Relaxed surfaces of MgGe64 (P-43m)

Miller indices refer to the conventional cell with roughly a = 11.6 Å. A slab's termination, or an adsorbate's site, needn't be the most stable one. Unless it was free, the lattice is the bulk crystal's, which may come from another functional.

A (111) slab with C added as an adsorbate (1 C, 128 Ge and 2 Mg atoms), relaxed in RPBE with the first 97 atoms held:
131
Lattice="16.566 0 0 8.283 14.3466 0 0 0 25.5003" pbc="T T F"
Ge 0 0 5.7
Ge 4.034 0.037 5.691
Ge 12.533 0.037 5.691
Ge 2.049 3.474 5.691
Ge 14.517 3.474 5.691
Ge 6.299 10.835 5.691
Ge 10.267 10.835 5.691
Ge 6.095 3.519 6.124
Ge 10.471 3.519 6.124
Ge 8.283 7.309 6.124
Ge 16.566 7.106 6.467
Ge 14.437 10.794 6.467
Ge 18.695 10.794 6.467
Ge 12.431 7.177 6.618
Ge 20.701 7.177 6.618
Ge 16.566 14.339 6.618
Ge 16.566 2.433 6.839
Ge 8.283 2.477 6.838
Ge 6.287 5.935 6.838
Ge 10.279 5.935 6.838
Ge 10.39 13.13 6.839
Ge 22.742 13.13 6.839
Ge 3.997 2.307 6.871
Ge 12.569 2.307 6.871
Ge 14.486 5.762 6.862
Ge 18.646 5.762 6.862
Ge 16.566 9.564 6.904
Ge 8.283 9.732 6.871
Ge 12.233 9.664 6.862
Ge 20.899 9.664 6.862
Ge 14.313 13.267 6.862
Ge 18.819 13.267 6.862
Mg 0 0 8.385
Ge 4.157 2.4 9.425
Ge 8.283 2.366 9.421
Ge 12.409 2.4 9.425
Ge 6.191 5.99 9.421
Ge 10.375 5.99 9.421
Ge 14.474 5.998 9.432
Ge 18.658 5.998 9.432
Ge 8.283 9.546 9.425
Ge 12.431 9.536 9.432
Ge 20.701 9.536 9.432
Ge 16.566 9.564 9.443
Ge 14.524 13.159 9.432
Ge 18.608 13.159 9.432
Ge 16.566 2.529 9.487
Ge 10.474 13.082 9.487
Ge 22.658 13.082 9.487
Ge 8.283 4.782 10.153
Ge 2.1 1.212 10.308
Ge 6.212 1.196 10.284
Ge 10.355 1.196 10.284
Ge 14.466 1.212 10.308
Ge 4.142 4.781 10.284
Ge 12.425 4.781 10.284
Ge 16.566 4.905 10.327
Ge 6.213 8.369 10.284
Ge 10.353 8.369 10.284
Ge 14.5 8.372 10.287
Ge 18.632 8.372 10.287
Ge 8.283 11.922 10.308
Ge 12.531 11.894 10.327
Ge 20.601 11.894 10.327
Ge 16.566 11.95 10.287
Ge 8.283 4.782 12.673
Ge 2.065 1.192 12.842
Ge 6.218 1.174 12.816
Ge 10.348 1.174 12.816
Ge 14.501 1.192 12.842
Ge 4.126 4.798 12.816
Ge 12.44 4.798 12.816
Ge 16.566 4.79 12.849
Ge 6.191 8.375 12.816
Ge 10.375 8.375 12.816
Ge 14.499 8.371 12.818
Ge 18.633 8.371 12.818
Ge 8.283 11.962 12.842
Ge 12.431 11.951 12.849
Ge 16.566 11.951 12.818
Ge 20.701 11.951 12.849
Ge 6.183 3.57 13.641
Ge 10.383 3.57 13.641
Ge 8.283 7.207 13.641
Ge 0 0 13.678
Ge 4.142 0.001 13.665
Ge 12.425 0.001 13.665
Ge 2.071 3.586 13.665
Ge 14.495 3.586 13.665
Ge 12.435 7.179 13.661
Ge 16.566 7.179 13.661
Ge 20.697 7.179 13.661
Ge 6.213 10.76 13.665
Ge 10.353 10.76 13.665
Ge 14.5 10.757 13.661
Ge 18.632 10.757 13.661
Ge 16.566 14.335 13.661
Mg 8.448 4.876 15.421
Ge 5.719 3.3 16.107
Ge 3.945 0.034 16.229
Ge 12.443 0.162 16.233
Ge 2.006 3.398 16.229
Ge 14.542 3.443 16.225
Ge 12.417 7.167 16.207
Ge 16.641 7.333 16.222
Ge 6.359 10.696 16.233
Ge 14.673 10.744 16.222
Ge 18.511 10.687 16.222
Ge 10.255 10.871 16.226
Ge 0.108 0.066 16.278
Ge 8.222 0.303 16.269
Ge 10.724 3.709 16.267
Ge 4.374 6.968 16.269
Ge 8.576 7.431 16.266
Ge 14.587 5.927 16.49
Ge 18.678 5.88 16.483
Ge 20.739 9.504 16.544
Ge 12.429 9.665 16.49
Ge 14.432 13.235 16.482
Ge 18.602 13.21 16.543
Ge 22.81 13.17 16.557
C 7.181 4.144 17.056
Ge 16.539 2.389 17.383
Ge 10.462 6.038 17.415
Ge 10.334 13.128 17.38
Ge 3.948 2.278 17.497
Ge 12.532 2.428 17.473
Ge 8.368 9.64 17.468
Ge 16.588 9.576 17.539
Ge 8.548 2.789 17.552
Ge 6.69 6.006 17.55

A (111) slab with C added as an adsorbate (1 C, 128 Ge and 2 Mg atoms), relaxed in RPBE with the first 97 atoms held:
131
Lattice="16.566 0 0 8.283 14.3466 0 0 0 25.5003" pbc="T T F"
Ge 4.155 2.399 5.528
Ge 12.411 2.399 5.528
Ge 8.283 9.549 5.528
Ge 16.566 9.564 5.457
Ge 8.283 2.472 5.635
Ge 6.282 5.937 5.635
Ge 10.284 5.937 5.635
Ge 16.566 2.4 5.906
Ge 10.362 13.147 5.906
Ge 22.771 13.147 5.906
Ge 14.498 5.934 6.515
Ge 18.635 5.934 6.515
Ge 12.387 9.588 6.515
Ge 20.745 9.588 6.515
Ge 14.456 13.171 6.515
Ge 18.676 13.171 6.515
Ge 0 0 6.712
Ge 6.106 3.525 6.715
Ge 10.46 3.525 6.715
Ge 8.283 7.296 6.715
Ge 4.048 0.127 6.757
Ge 12.518 0.127 6.757
Ge 8.283 0.165 6.776
Ge 2.134 3.442 6.757
Ge 14.432 3.442 6.757
Ge 4.284 7.091 6.776
Ge 12.282 7.091 6.776
Ge 16.566 7.331 6.775
Ge 14.632 10.681 6.775
Ge 18.5 10.681 6.775
Ge 6.369 10.777 6.757
Ge 10.197 10.777 6.757
Mg 8.283 4.782 7.561
Ge 0 0 9.323
Ge 4.142 0.001 9.336
Ge 12.425 0.001 9.336
Ge 2.071 3.586 9.336
Ge 14.495 3.586 9.336
Ge 12.435 7.179 9.339
Ge 16.566 7.179 9.339
Ge 20.697 7.179 9.339
Ge 6.213 10.76 9.336
Ge 10.353 10.76 9.336
Ge 14.5 10.757 9.339
Ge 18.632 10.757 9.339
Ge 16.566 14.335 9.339
Ge 6.183 3.57 9.359
Ge 10.383 3.57 9.359
Ge 8.283 7.207 9.359
Ge 2.065 1.192 10.159
Ge 6.218 1.174 10.185
Ge 10.348 1.174 10.185
Ge 14.501 1.192 10.159
Ge 4.126 4.798 10.185
Ge 12.44 4.798 10.185
Ge 16.566 4.79 10.151
Ge 6.191 8.375 10.185
Ge 10.375 8.375 10.185
Ge 14.499 8.371 10.182
Ge 18.633 8.371 10.182
Ge 8.283 11.962 10.159
Ge 12.431 11.951 10.151
Ge 16.566 11.951 10.182
Ge 20.701 11.951 10.151
Ge 8.283 4.782 10.327
Ge 2.1 1.212 12.693
Ge 6.212 1.196 12.716
Ge 10.355 1.196 12.716
Ge 14.466 1.212 12.693
Ge 4.142 4.781 12.716
Ge 12.425 4.781 12.716
Ge 16.566 4.905 12.673
Ge 6.213 8.369 12.716
Ge 10.353 8.369 12.716
Ge 14.5 8.372 12.713
Ge 18.632 8.372 12.713
Ge 8.283 11.922 12.693
Ge 12.531 11.894 12.673
Ge 20.601 11.894 12.673
Ge 16.566 11.95 12.713
Ge 8.283 4.782 12.847
Ge 16.566 2.529 13.513
Ge 10.474 13.082 13.513
Ge 22.658 13.082 13.513
Ge 4.157 2.4 13.576
Ge 8.283 2.366 13.579
Ge 12.409 2.4 13.576
Ge 6.191 5.99 13.579
Ge 10.375 5.99 13.579
Ge 14.474 5.998 13.568
Ge 18.658 5.998 13.568
Ge 8.283 9.546 13.576
Ge 12.431 9.536 13.568
Ge 20.701 9.536 13.568
Ge 16.566 9.564 13.557
Ge 14.524 13.159 13.568
Ge 18.608 13.159 13.568
Mg 16.554 0.01 14.615
Ge 12.486 1.856 15.992
Ge 4.1 2.484 16.138
Ge 18.648 5.862 16.137
Ge 14.482 6.094 16.124
Ge 10.364 6.161 16.138
Ge 16.752 9.799 16.102
Ge 20.688 9.793 16.143
Ge 8.288 9.9 16.127
Ge 12.282 9.951 16.118
Ge 18.777 13.058 16.122
Ge 14.414 13.44 16.137
Ge 16.386 2.448 16.193
Ge 8.472 2.613 16.205
Ge 6.22 5.913 16.153
Ge 22.762 13.086 16.164
Ge 10.395 13.251 16.168
Ge 8.434 0.127 16.325
Ge 16.62 7.33 16.351
Ge 20.704 7.303 16.355
Ge 8.226 7.425 16.388
Ge 12.446 7.501 16.356
Ge 14.553 10.963 16.395
C 12.437 3.573 16.861
Ge 4.069 0.173 17.228
Ge 18.546 3.531 17.222
Ge 6.226 3.563 17.201
Ge 22.77 10.788 17.245
Ge 16.513 0.021 17.309
Ge 10.283 10.969 17.347
Ge 10.597 3.944 17.4
Ge 14.309 3.867 17.388
Ge 18.672 10.825 17.399
Ge 20.753 14.139 17.36

A (111) slab (128 Ge and 2 Mg atoms), relaxed in RPBE with the first 97 atoms held:
130
Lattice="16.566 0 0 8.283 14.3466 0 0 0 25.5003" pbc="T T F"
Ge 4.155 2.399 5.528
Ge 12.411 2.399 5.528
Ge 8.283 9.549 5.528
Ge 16.566 9.564 5.457
Ge 8.283 2.472 5.635
Ge 6.282 5.937 5.635
Ge 10.284 5.937 5.635
Ge 16.566 2.4 5.906
Ge 10.362 13.147 5.906
Ge 22.771 13.147 5.906
Ge 14.498 5.934 6.515
Ge 18.635 5.934 6.515
Ge 12.387 9.588 6.515
Ge 20.745 9.588 6.515
Ge 14.456 13.171 6.515
Ge 18.676 13.171 6.515
Ge 0 0 6.712
Ge 6.106 3.525 6.715
Ge 10.46 3.525 6.715
Ge 8.283 7.296 6.715
Ge 4.048 0.127 6.757
Ge 12.518 0.127 6.757
Ge 8.283 0.165 6.776
Ge 2.134 3.442 6.757
Ge 14.432 3.442 6.757
Ge 4.284 7.091 6.776
Ge 12.282 7.091 6.776
Ge 16.566 7.331 6.775
Ge 14.632 10.681 6.775
Ge 18.5 10.681 6.775
Ge 6.369 10.777 6.757
Ge 10.197 10.777 6.757
Mg 8.283 4.782 7.561
Ge 0 0 9.323
Ge 4.142 0.001 9.336
Ge 12.425 0.001 9.336
Ge 2.071 3.586 9.336
Ge 14.495 3.586 9.336
Ge 12.435 7.179 9.339
Ge 16.566 7.179 9.339
Ge 20.697 7.179 9.339
Ge 6.213 10.76 9.336
Ge 10.353 10.76 9.336
Ge 14.5 10.757 9.339
Ge 18.632 10.757 9.339
Ge 16.566 14.335 9.339
Ge 6.183 3.57 9.359
Ge 10.383 3.57 9.359
Ge 8.283 7.207 9.359
Ge 2.065 1.192 10.159
Ge 6.218 1.174 10.185
Ge 10.348 1.174 10.185
Ge 14.501 1.192 10.159
Ge 4.126 4.798 10.185
Ge 12.44 4.798 10.185
Ge 16.566 4.79 10.151
Ge 6.191 8.375 10.185
Ge 10.375 8.375 10.185
Ge 14.499 8.371 10.182
Ge 18.633 8.371 10.182
Ge 8.283 11.962 10.159
Ge 12.431 11.951 10.151
Ge 16.566 11.951 10.182
Ge 20.701 11.951 10.151
Ge 8.283 4.782 10.327
Ge 2.1 1.212 12.693
Ge 6.212 1.196 12.716
Ge 10.355 1.196 12.716
Ge 14.466 1.212 12.693
Ge 4.142 4.781 12.716
Ge 12.425 4.781 12.716
Ge 16.566 4.905 12.673
Ge 6.213 8.369 12.716
Ge 10.353 8.369 12.716
Ge 14.5 8.372 12.713
Ge 18.632 8.372 12.713
Ge 8.283 11.922 12.693
Ge 12.531 11.894 12.673
Ge 20.601 11.894 12.673
Ge 16.566 11.95 12.713
Ge 8.283 4.782 12.847
Ge 16.566 2.529 13.513
Ge 10.474 13.082 13.513
Ge 22.658 13.082 13.513
Ge 4.157 2.4 13.576
Ge 8.283 2.366 13.579
Ge 12.409 2.4 13.576
Ge 6.191 5.99 13.579
Ge 10.375 5.99 13.579
Ge 14.474 5.998 13.568
Ge 18.658 5.998 13.568
Ge 8.283 9.546 13.576
Ge 12.431 9.536 13.568
Ge 20.701 9.536 13.568
Ge 16.566 9.564 13.557
Ge 14.524 13.159 13.568
Ge 18.608 13.159 13.568
Mg 0.016 0.019 14.61
Ge 4.127 2.409 16.132
Ge 16.558 2.451 16.146
Ge 12.427 2.574 16.134
Ge 14.494 5.796 16.148
Ge 18.66 5.809 16.14
Ge 12.268 9.691 16.133
Ge 16.74 9.669 16.114
Ge 8.281 9.778 16.136
Ge 20.694 9.76 16.126
Ge 18.661 13.02 16.132
Ge 14.372 13.268 16.142
Ge 8.283 2.577 16.16
Ge 6.207 5.849 16.156
Ge 10.328 5.845 16.177
Ge 22.845 13.046 16.186
Ge 10.382 13.117 16.169
Ge 12.467 0.076 16.329
Ge 20.708 7.267 16.347
Ge 8.313 0.093 16.354
Ge 12.426 7.202 16.378
Ge 16.569 7.185 16.374
Ge 8.27 7.284 16.393
Ge 14.514 10.774 16.402
Ge 4.048 0.08 17.182
Ge 2.077 3.476 17.219
Ge 0.028 0.037 17.31
Ge 6.152 3.514 17.253
Ge 10.36 3.529 17.337
Ge 14.524 3.487 17.316
Ge 6.192 10.728 17.293
Ge 10.297 10.824 17.34
Ge 18.682 10.757 17.408

A (100) slab (128 Ge and 2 Mg atoms), relaxed in r2SCAN+rVV10 with the first 64 atoms held:
130
Lattice="16.0881 0 0 0 16.0881 0 0 0 24.2828" pbc="T T F"
Ge 0 0 10.048
Ge 8.044 0 10.009
Ge 0 4.03 10.009
Ge 4.022 4.022 10.005
Ge 8.044 4.014 10.009
Ge 12.066 4.022 10.005
Ge 0 8.044 10.009
Ge 8.044 8.044 10.048
Ge 0 12.058 10.009
Ge 4.022 12.066 10.005
Ge 8.044 12.074 10.009
Ge 12.066 12.066 10.005
Ge 4.126 0 10.077
Ge 11.962 0 10.077
Ge 3.918 8.044 10.077
Ge 12.17 8.044 10.077
Ge 0 2.03 11.436
Ge 4.029 2.031 11.445
Ge 8.044 2.007 11.429
Ge 12.059 2.031 11.445
Ge 0 6.037 11.429
Ge 4.015 6.013 11.445
Ge 8.044 6.014 11.436
Ge 12.074 6.013 11.445
Ge 0 10.051 11.429
Ge 4.015 10.075 11.445
Ge 8.044 10.074 11.436
Ge 12.074 10.075 11.445
Ge 0 14.058 11.436
Ge 4.029 14.057 11.445
Ge 8.044 14.081 11.429
Ge 12.059 14.057 11.445
Ge 2.012 2.012 12.848
Ge 6.036 2.008 12.848
Ge 10.052 2.008 12.848
Ge 14.076 2.012 12.848
Ge 2.008 6.036 12.848
Ge 6.032 6.032 12.848
Ge 10.056 6.032 12.848
Ge 14.08 6.036 12.848
Ge 2.008 10.052 12.848
Ge 6.032 10.056 12.848
Ge 10.056 10.056 12.848
Ge 14.08 10.052 12.848
Ge 2.012 14.076 12.848
Ge 6.036 14.08 12.848
Ge 10.052 14.08 12.848
Ge 14.076 14.076 12.848
Ge 2.03 0 14.26
Ge 6.037 0 14.267
Ge 10.051 0 14.267
Ge 14.058 0 14.26
Ge 2.031 4.029 14.251
Ge 6.013 4.015 14.251
Ge 10.075 4.015 14.251
Ge 14.057 4.029 14.251
Ge 2.007 8.044 14.267
Ge 6.014 8.044 14.26
Ge 10.074 8.044 14.26
Ge 14.081 8.044 14.267
Ge 2.031 12.059 14.251
Ge 6.013 12.074 14.251
Ge 10.075 12.074 14.251
Ge 14.057 12.059 14.251
Mg 8.384 8.359 5.676
Mg 1.907 15.999 5.713
Ge 6.511 1.956 6.957
Ge 1.555 6.06 6.997
Ge 1.48 10.044 7.029
Ge 6.53 14.083 7.047
Ge 14.785 14.097 6.951
Ge 6.758 10.024 7.133
Ge 9.287 6.225 7.232
Ge 1.464 1.964 7.313
Ge 9.449 10.062 7.273
Ge 1.335 14.074 7.322
Ge 8.942 2.079 7.688
Ge 8.934 14.074 7.734
Ge 15.076 1.846 7.83
Ge 15.252 6.037 7.754
Ge 15.174 10.161 7.782
Ge 6.873 6.07 7.925
Ge 10.042 0.042 8.484
Ge 6.038 3.864 8.549
Ge 14.083 3.994 8.503
Ge 1.973 4.094 8.53
Ge 10.017 4.144 8.465
Ge 1.944 8.055 8.524
Ge 14.08 8.072 8.48
Ge 1.974 12.001 8.543
Ge 6.092 12.067 8.507
Ge 14.104 12.237 8.525
Ge 6.101 16.085 8.531
Ge 10.048 12.042 8.557
Ge 14.044 15.86 8.594
Ge 10.059 8.132 8.692
Ge 5.985 8.207 8.669
Ge 2.017 16.04 8.735
Ge 12.094 0.004 15.739
Ge 4.019 3.989 15.747
Ge 8.063 4.008 15.699
Ge 16.084 3.99 15.701
Ge 8.071 7.929 15.729
Ge 16.085 8.048 15.725
Ge 4.044 8.17 15.742
Ge 16.022 12.081 15.714
Ge 8.038 12.18 15.697
Ge 8.006 16.082 15.713
Ge 16.045 16.083 15.724
Ge 12.06 4.015 15.757
Ge 12.051 7.945 15.757
Ge 4.04 11.938 15.754
Ge 12.092 12.183 15.755
Ge 4.01 16.077 15.788
Ge 2.996 6.089 16.544
Ge 7.085 10.057 16.473
Ge 13.099 10.056 16.484
Ge 5.111 14.005 16.52
Ge 5.202 1.981 16.607
Ge 0.973 2.005 16.775
Ge 11.035 2.006 16.755
Ge 7.044 5.952 16.812
Ge 0.92 14.067 16.799
Ge 13.072 5.979 16.857
Ge 11.141 14.149 16.936
Ge 0.528 6.015 17.142
Ge 7.755 2.001 17.246
Ge 15.52 10.056 17.171
Ge 4.655 10.051 17.327
Ge 7.585 14.11 17.273

A (211) slab (192 Ge and 3 Mg atoms), relaxed in r2SCAN+rVV10 with the first 65 atoms held:
195
Lattice="16.0881 0 0 0 19.7038 0 0 0 27.1275" pbc="T T F"
Mg 8.044 0 11.832
Ge 0 2.435 11.84
Ge 4.005 2.469 11.844
Ge 12.083 2.469 11.844
Ge 8.044 2.61 11.832
Ge 4.022 4.927 11.833
Ge 12.066 4.927 11.833
Ge 8.044 5.053 11.832
Ge 0 12.324 11.812
Ge 4.029 12.32 11.804
Ge 8.044 12.311 11.832
Ge 12.059 12.32 11.804
Ge 0 14.781 11.823
Ge 4.022 14.777 11.83
Ge 8.044 14.768 11.832
Ge 12.066 14.777 11.83
Ge 0 4.884 11.951
Ge 2.031 5.752 13.013
Ge 6.013 5.764 13.004
Ge 10.075 5.764 13.004
Ge 14.057 5.752 13.013
Ge 2.012 8.209 12.993
Ge 6.036 8.213 12.991
Ge 10.052 8.213 12.991
Ge 14.076 8.209 12.993
Ge 2.009 15.605 12.972
Ge 6.035 15.577 12.991
Ge 10.053 15.577 12.991
Ge 14.079 15.605 12.972
Ge 6.002 18.037 13.011
Ge 10.086 18.037 13.011
Ge 2.01 18.063 12.992
Ge 14.078 18.063 12.992
Ge 4.029 9.003 14.149
Ge 8.044 9.032 14.15
Ge 12.059 9.003 14.149
Ge 0 11.469 14.118
Ge 4.126 11.452 14.094
Ge 8.044 11.491 14.15
Ge 11.962 11.452 14.094
Ge 0 18.9 14.131
Ge 0 1.645 14.158
Ge 4.014 1.645 14.158
Ge 12.074 1.645 14.158
Ge 8.044 1.667 14.189
Ge 0 9.01 14.156
Ge 4.005 18.892 14.163
Ge 12.083 18.892 14.163
Ge 8.044 18.834 14.292
Ge 2.131 12.266 15.246
Ge 13.957 12.266 15.246
Ge 2.007 2.464 15.317
Ge 6.014 2.469 15.323
Ge 10.074 2.469 15.323
Ge 14.081 2.464 15.317
Ge 2.008 4.923 15.317
Ge 6.032 4.927 15.314
Ge 10.056 4.927 15.314
Ge 14.08 4.923 15.317
Ge 6.06 12.32 15.322
Ge 10.028 12.32 15.322
Ge 2.042 14.803 15.297
Ge 6.034 14.777 15.315
Ge 10.054 14.777 15.315
Ge 14.046 14.803 15.297
Mg 0.1 6.351 6.878
Ge 7.358 8.718 7.05
Ge 4.697 8.72 7.056
Ge 12.674 8.747 7.061
Ge 7.348 18.837 7.125
Ge 12.762 18.815 7.07
Ge 15.413 18.762 7.117
Ge 4.71 18.853 7.107
Ge 15.274 8.829 7.169
Ge 8.028 10.933 7.741
Ge 0.006 11.016 7.722
Ge 12.168 1.33 7.813
Ge 15.996 1.292 7.781
Ge 4.153 1.387 7.815
Ge 7.938 1.363 7.828
Ge 4.083 10.944 7.751
Ge 12.095 10.991 7.762
Ge 2.016 14.787 7.873
Ge 10.056 14.794 7.869
Ge 10.065 5.1 7.996
Ge 6.039 5.302 8.028
Ge 1.982 5.031 8.239
Ge 14.121 5.185 8.218
Ge 1.998 2.516 8.334
Ge 10.061 2.577 8.318
Ge 14.103 2.735 8.323
Ge 6.05 2.856 8.301
Ge 6.059 12.292 8.334
Ge 10.044 12.266 8.347
Ge 2.065 12.262 8.362
Ge 14.092 12.291 8.357
Ge 14.106 14.674 8.846
Ge 6.043 14.668 8.867
Ge 8.072 5.706 9.424
Ge 3.852 15.548 9.445
Ge 11.908 15.534 9.443
Ge 0.186 15.585 9.445
Ge 3.949 18.049 9.355
Ge 12.193 18.024 9.379
Ge 8.01 18.055 9.418
Ge 4.047 5.721 9.467
Ge 12.026 5.713 9.454
Ge 4.031 8.224 9.479
Ge 8.028 8.212 9.467
Ge 12.069 8.211 9.495
Ge 8.226 15.559 9.461
Ge 16.059 18.084 9.463
Ge 16.051 8.174 9.565
Ge 0.006 5.642 9.666
Ge 14.073 1.64 10.632
Ge 5.994 1.68 10.593
Ge 10.095 1.675 10.648
Ge 10.039 9.023 10.648
Ge 5.903 18.799 10.63
Ge 10.175 18.837 10.552
Ge 1.998 18.884 10.634
Ge 2.014 1.641 10.673
Ge 2.011 9.019 10.656
Ge 6.037 8.969 10.692
Ge 14.052 8.972 10.715
Ge 6.04 11.443 10.707
Ge 14.081 11.433 10.73
Ge 2.004 11.459 10.709
Ge 10.05 11.469 10.693
Ge 14.085 18.857 10.703
Ge 8.044 5.772 16.445
Ge 4.009 8.214 16.437
Ge 12.064 8.214 16.438
Ge 0.008 18.144 16.431
Ge 4.017 5.744 16.45
Ge 12.07 5.744 16.451
Ge 0 5.774 16.451
Ge 0.001 8.234 16.514
Ge 8.047 8.233 16.496
Ge 4.039 15.634 16.474
Ge 8.043 15.584 16.466
Ge 12.051 15.633 16.474
Ge -0.001 15.682 16.524
Ge 4.011 18.097 16.515
Ge 12.071 18.097 16.516
Ge 8.052 18.053 16.582
Mg -0.001 12.979 16.659
Ge 1.834 1.652 17.686
Ge 6.209 1.657 17.694
Ge 9.883 1.656 17.694
Ge 14.258 1.653 17.686
Ge 2.05 9.003 17.674
Ge 5.99 8.965 17.663
Ge 10.095 8.966 17.677
Ge 14.033 9.004 17.663
Ge 2.109 11.501 17.706
Ge 5.838 11.459 17.672
Ge 10.25 11.461 17.673
Ge 13.974 11.502 17.703
Ge 1.975 18.863 17.7
Ge 6.038 18.868 17.714
Ge 10.055 18.867 17.729
Ge 14.118 18.865 17.686
Ge 4.018 2.497 18.315
Ge 12.074 2.497 18.314
Ge 8.043 12.285 18.261
Ge 0.001 4.928 18.785
Ge 4.018 4.869 18.83
Ge 8.045 4.928 18.78
Ge 12.07 4.869 18.831
Ge 3.997 14.719 18.789
Ge 8.042 14.651 18.817
Ge 12.088 14.72 18.791
Ge 16.086 14.536 18.937
Ge 16.085 11.974 19.151
Ge 3.995 12.205 19.227
Ge 12.091 12.204 19.231
Ge 0.002 2.411 19.264
Ge 8.046 2.413 19.266
Ge 2.04 6.215 19.381
Ge 5.998 6.205 19.38
Ge 10.091 6.206 19.384
Ge 14.049 6.215 19.378
Ge 1.928 15.982 19.354
Ge 6.056 15.994 19.354
Ge 10.029 15.996 19.358
Ge 14.155 15.982 19.351
Ge 1.311 18.204 20.042
Ge 14.762 18.209 20.036
Ge 2.694 8.43 20.065
Ge 5.353 8.423 20.061
Ge 10.74 8.423 20.071
Ge 13.399 8.431 20.058
Ge 6.705 18.205 20.063
Ge 9.367 18.201 20.071

A (110) slab (128 Ge and 2 Mg atoms), relaxed in r2SCAN+rVV10 with the first 65 atoms held:
130
Lattice="11.376 0 0 0 16.0881 0 0 0 28.4245" pbc="T T F"
Ge 2.917 0 11.078
Ge 8.527 0 11.174
Ge 4.285 2.031 11.175
Ge 9.941 2.009 11.165
Ge 2.845 4.022 11.182
Ge 8.531 4.022 11.182
Ge 4.285 6.013 11.189
Ge 9.941 6.035 11.199
Ge 8.527 8.044 11.19
Ge 4.285 10.075 11.189
Ge 9.941 10.053 11.199
Ge 2.845 12.066 11.182
Ge 8.531 12.066 11.182
Ge 4.285 14.057 11.175
Ge 9.941 14.079 11.165
Ge 2.917 8.044 11.286
Ge 1.507 0 13.073
Ge 7.1 0 13.174
Ge 0 2.042 13.162
Ge 5.688 2.012 13.192
Ge 1.435 4.039 13.195
Ge 7.091 4.029 13.173
Ge 0 6.034 13.194
Ge 5.688 6.036 13.196
Ge 1.413 8.044 13.22
Ge 7.107 8.044 13.197
Ge 0 10.054 13.194
Ge 5.688 10.052 13.196
Ge 1.435 12.049 13.195
Ge 7.091 12.059 13.173
Ge 0 14.046 13.162
Ge 5.688 14.076 13.192
Mg 0 0 15.204
Ge 2.888 0 15.204
Ge 8.488 0 15.204
Ge 4.276 2.03 15.204
Ge 9.869 2.131 15.204
Ge 2.849 4.03 15.204
Ge 8.459 4.126 15.204
Ge 4.269 6.037 15.204
Ge 9.963 6.06 15.204
Ge 2.849 8.044 15.204
Ge 8.527 8.044 15.204
Ge 9.963 10.028 15.204
Ge 4.269 10.051 15.204
Ge 8.459 11.962 15.204
Ge 2.849 12.058 15.204
Ge 9.869 13.957 15.204
Ge 4.276 14.058 15.204
Ge 7.1 0 17.234
Ge 0 2.042 17.246
Ge 5.688 2.012 17.216
Ge 1.435 4.039 17.213
Ge 7.091 4.029 17.235
Ge 0 6.034 17.214
Ge 5.688 6.036 17.212
Ge 1.413 8.044 17.188
Ge 7.107 8.044 17.211
Ge 0 10.054 17.214
Ge 5.688 10.052 17.212
Ge 1.435 12.049 17.213
Ge 7.091 12.059 17.235
Ge 0 14.046 17.246
Ge 5.688 14.076 17.216
Ge 1.507 0 17.335
Mg 0.241 8.044 6.226
Ge 2.633 0 6.875
Ge 8.297 0 6.932
Ge 2.568 3.996 6.865
Ge 8.42 4.099 6.852
Ge 8.42 11.989 6.852
Ge 2.568 12.092 6.865
Ge 10.096 5.998 7.053
Ge 2.745 8.044 7.122
Ge 10.096 10.09 7.053
Ge 9.504 2.042 7.645
Ge 9.504 14.046 7.645
Ge 3.816 2.013 7.666
Ge 3.836 5.937 7.667
Ge 8.947 8.044 7.716
Ge 3.836 10.151 7.667
Ge 3.816 14.075 7.666
Ge 1.444 0 9.097
Ge 7.112 0 9.145
Ge 1.451 4.05 9.15
Ge 7.228 3.997 9.087
Ge 1.451 12.039 9.15
Ge 7.228 12.091 9.087
Ge 0.033 2.025 9.16
Ge 5.73 2.041 9.164
Ge 5.733 5.977 9.176
Ge 11.364 6.057 9.204
Ge 7.037 8.044 9.186
Ge 11.364 10.031 9.204
Ge 5.733 10.111 9.176
Ge 5.73 14.048 9.164
Ge 0.033 14.063 9.16
Ge 1.459 8.044 9.321
Ge 2.82 4.032 19.25
Ge 4.279 6.049 19.232
Ge 9.955 6.038 19.25
Ge 2.799 8.044 19.222
Ge 8.536 8.044 19.244
Ge 4.279 10.04 19.232
Ge 9.955 10.05 19.25
Ge 2.82 12.056 19.25
Ge 8.526 0 19.262
Ge 9.933 2.011 19.271
Ge 4.319 2.051 19.262
Ge 8.535 4.032 19.252
Ge 8.535 12.056 19.252
Ge 4.319 14.037 19.262
Ge 9.933 14.077 19.271
Ge 2.917 0 19.368
Ge 0.518 2.03 20.723
Ge 6.601 4.026 20.738
Ge 0.513 6.042 20.734
Ge 6.595 8.044 20.721
Ge 0.513 10.046 20.734
Ge 6.601 12.063 20.738
Ge 0.518 14.058 20.723
Ge 6.597 0 20.754
Ge 1.654 0 21.535
Ge 5.417 2.02 21.542
Ge 1.711 4.032 21.519
Ge 5.393 6.038 21.499
Ge 1.722 8.044 21.514
Ge 5.393 10.05 21.499
Ge 1.711 12.056 21.519
Ge 5.417 14.068 21.542
